Relaxed structures: Gd3CuO6

Films of Gd3CuO6 with (110) faces were cut to different thicknesses. Each has the bulk's composition, and bare surfaces. Indices refer to the conventional cell of the ordered crystal (P-1). The in-plane lattice was held at the bulk's, and all atoms relaxed.

Gd3CuO6 (P-1), spin-polarized, relaxed in r2SCAN:
{"group": "P-1", "cell": {"a": 3.682, "b": 5.452, "c": 6.824, "alpha": 91.62, "beta": 102.54, "gamma": 91.09}, "sites": [["Cu", "1b", 0, 0, 0.5], ["Gd", "1a", 0, 0, 0], ["Gd", "2i", 0.3907, 0.4716, 0.728], ["O", "2i", 0.1238, 0.796, 0.308], ["O", "2i", 0.1423, 0.2783, 0.3778], ["O", "2i", 0.4861, 0.7436, 0.9848]]}

The (110) surface of Gd3CuO6 (P-1), 5.9 Å film, spin-polarized, relaxed in PBEsol (doubtful: the cells may differ in a second way, such as a distortion that only some of them made, so their differences needn't come from the stated change):
20
Lattice="6.7638 -0.0002 0 -0.6491 6.5651 0 0 0 18.4324" pbc="T T F"
O 2.191 3.737 6.824
O 0.639 0.184 7.014
O 4.386 2.75 7.491
Gd 2.233 1.649 7.606
Cu 3.605 4.422 7.749
Gd 0.419 4.702 7.745
Gd 5.547 0.923 7.991
O 2.67 6.073 8.094
O 0.354 2.371 8.539
O 5.075 5.196 8.592
O 2.797 1.864 9.84
O 0.754 4.69 9.893
O 5.203 0.987 10.339
Gd 2.325 6.137 10.441
Gd 0.689 2.359 10.688
Cu 4.267 2.638 10.683
Gd 5.639 5.411 10.826
O 3.486 4.31 10.941
O 1.118 0.311 11.419
O 5.682 3.323 11.608

The (110) surface of Gd3CuO6 (P-1), 5.9 Å film, spin-polarized, relaxed in r2SCAN (doubtful: the cells may differ in a second way, such as a distortion that only some of them made, so their differences needn't come from the stated change):
20
Lattice="6.8233 0.0045 0 -0.6502 6.6046 0 0 0 18.4324" pbc="T T F"
O 2.21 3.774 6.84
O 0.642 0.18 7.005
O 4.429 2.788 7.478
Gd 2.255 1.659 7.592
Cu 3.639 4.457 7.741
Gd 0.39 4.712 7.724
Gd 5.597 0.934 7.996
O 2.722 6.123 8.077
O 0.364 2.371 8.553
O 5.109 5.225 8.593
O 2.838 1.884 9.839
O 0.759 4.733 9.879
O 5.225 0.986 10.356
Gd 2.349 6.175 10.437
Gd 0.733 2.392 10.708
Cu 4.307 2.651 10.692
Gd 5.692 5.449 10.841
O 3.517 4.32 10.955
O 1.132 0.319 11.428
O 5.736 3.335 11.592

The (110) surface of Gd3CuO6 (P-1), 8.8 Å film, spin-polarized, relaxed in PBEsol (doubtful: the cells may differ in a second way, such as a distortion that only some of them made, so their differences needn't come from the stated change):
30
Lattice="6.7638 -0.0002 0 -0.6491 6.5651 0 0 0 21.3783" pbc="T T F"
O 2.221 3.736 6.795
O 0.666 0.148 7.004
Gd 2.275 1.623 7.523
O 4.427 2.736 7.462
Cu 3.641 4.41 7.719
Gd 0.454 4.68 7.775
Gd 5.606 0.925 7.991
O 2.721 6.049 8.055
O 0.443 2.383 8.495
O 5.072 5.151 8.649
O 2.905 1.788 9.769
O 0.781 4.731 9.942
O 5.258 0.931 10.282
Gd 2.413 6.165 10.469
Gd 0.955 2.519 10.689
Cu 4.337 2.518 10.689
Gd 5.612 5.437 10.91
O 3.417 4.106 11.096
O 1.13 0.306 11.436
O 5.769 3.249 11.61
O 2.954 6.451 12.729
O 1.467 2.654 12.884
O 5.304 5.553 13.323
Gd 3.068 4.111 13.387
Gd 1.457 0.357 13.603
Cu 5.033 0.627 13.659
O 4.247 2.301 13.917
Gd 6.399 3.414 13.855
O 1.244 4.889 14.374
O 6.454 1.301 14.583

The (110) surface of Gd3CuO6 (P-1), 8.8 Å film, spin-polarized, relaxed in r2SCAN (doubtful: the cells may differ in a second way, such as a distortion that only some of them made, so their differences needn't come from the stated change):
30
Lattice="6.8233 0.0045 0 -0.6502 6.6046 0 0 0 21.3783" pbc="T T F"
O 2.248 3.772 6.803
O 0.677 0.143 6.984
O 4.469 2.769 7.448
Gd 2.3 1.634 7.504
Cu 3.68 4.444 7.708
Gd 0.438 4.694 7.753
Gd 5.661 0.933 7.976
O 2.775 6.098 8.038
O 0.451 2.387 8.484
O 5.115 5.18 8.64
O 2.939 1.808 9.776
O 0.792 4.764 9.93
O 5.298 0.951 10.284
Gd 2.437 6.203 10.463
Gd 0.966 2.535 10.689
Cu 4.377 2.537 10.689
Gd 5.667 5.475 10.916
O 3.457 4.123 11.094
O 1.139 0.305 11.449
O 5.815 3.266 11.602
O 2.989 6.498 12.738
O 1.48 2.683 12.895
O 5.329 5.58 13.34
Gd 3.094 4.14 13.403
Gd 1.493 0.375 13.625
Cu 5.074 0.629 13.67
O 4.285 2.305 13.93
Gd 6.454 3.44 13.874
O 1.254 4.926 14.395
O 6.506 1.302 14.575

The (110) surface of Gd3CuO6 (P-1), 11.8 Å film, spin-polarized, relaxed in PBEsol (doubtful: the cells may differ in a second way, such as a distortion that only some of them made, so their differences needn't come from the stated change):
40
Lattice="6.7638 -0.0002 0 -0.6491 6.5651 0 0 0 24.3242" pbc="T T F"
O 2.185 3.595 6.84
O 0.366 0.114 7.082
O 4.856 3.257 7.441
Gd 2.087 1.471 7.466
Cu 3.522 4.503 7.733
Gd 0.165 4.553 7.733
O 2.298 5.896 7.911
Gd 5.48 1.154 8.163
O 0.492 2.347 8.567
O 4.586 5.462 8.975
O 3.31 1.554 9.441
O 0.539 4.706 9.91
Gd 2.417 5.908 10.227
O 5.628 1.278 10.467
Cu 4.298 2.527 10.685
Gd 0.83 2.558 10.789
O 2.927 3.709 10.965
Gd 5.661 5.703 11.056
O 1.411 0.392 11.31
O 5.39 3.494 11.876
O 3.437 6.084 12.448
O 1.302 2.622 13.014
Gd 3.167 3.876 13.268
O 5.9 5.87 13.36
Gd 1.883 0.456 13.535
Cu 5.178 0.487 13.639
O 3.849 1.735 13.857
Gd -0.353 3.671 14.098
O 1.524 4.873 14.414
O 6.166 1.46 14.883
O 4.241 4.117 15.349
O 2.221 0.667 15.757
Gd 3.996 1.86 16.161
O -0.235 3.683 16.413
Gd 1.899 5.026 16.591
Cu 5.306 5.075 16.591
Gd 0.626 1.543 16.858
O 3.972 6.321 16.883
O 2.347 2.9 17.242
O -0.121 5.984 17.484

The (110) surface of Gd3CuO6 (P-1), 11.8 Å film, spin-polarized, relaxed in r2SCAN (doubtful: the cells may differ in a second way, such as a distortion that only some of them made, so their differences needn't come from the stated change):
40
Lattice="6.8233 0.0045 0 -0.6502 6.6046 0 0 0 24.3242" pbc="T T F"
O 2.234 3.608 6.822
O 0.369 0.103 7.046
Gd 2.107 1.467 7.433
O 4.909 3.292 7.416
Cu 3.566 4.531 7.707
Gd 0.183 4.573 7.699
O 2.336 5.923 7.884
Gd 5.535 1.162 8.139
O 0.506 2.347 8.541
O 4.625 5.497 8.958
O 3.355 1.569 9.43
O 0.551 4.733 9.891
Gd 2.446 5.941 10.214
O 5.678 1.303 10.458
Cu 4.34 2.543 10.677
Gd 0.847 2.571 10.777
O 2.963 3.719 10.957
Gd 5.72 5.742 11.047
O 1.43 0.391 11.304
O 5.427 3.519 11.869
O 3.485 6.124 12.455
O 1.309 2.643 13.02
Gd 3.192 3.901 13.277
O 5.949 5.924 13.367
Gd 1.892 0.463 13.547
Cu 5.222 0.496 13.648
O 3.884 1.736 13.866
Gd -0.357 3.697 14.11
O 1.538 4.906 14.433
O 6.207 1.469 14.894
O 4.287 4.146 15.366
O 2.233 0.687 15.783
Gd 4.027 1.877 16.185
O -0.248 3.715 16.441
Gd 1.906 5.065 16.626
Cu 5.346 5.112 16.617
Gd 0.632 1.567 16.892
O 4.003 6.351 16.909
O 2.37 2.931 17.279
O -0.145 6.03 17.502
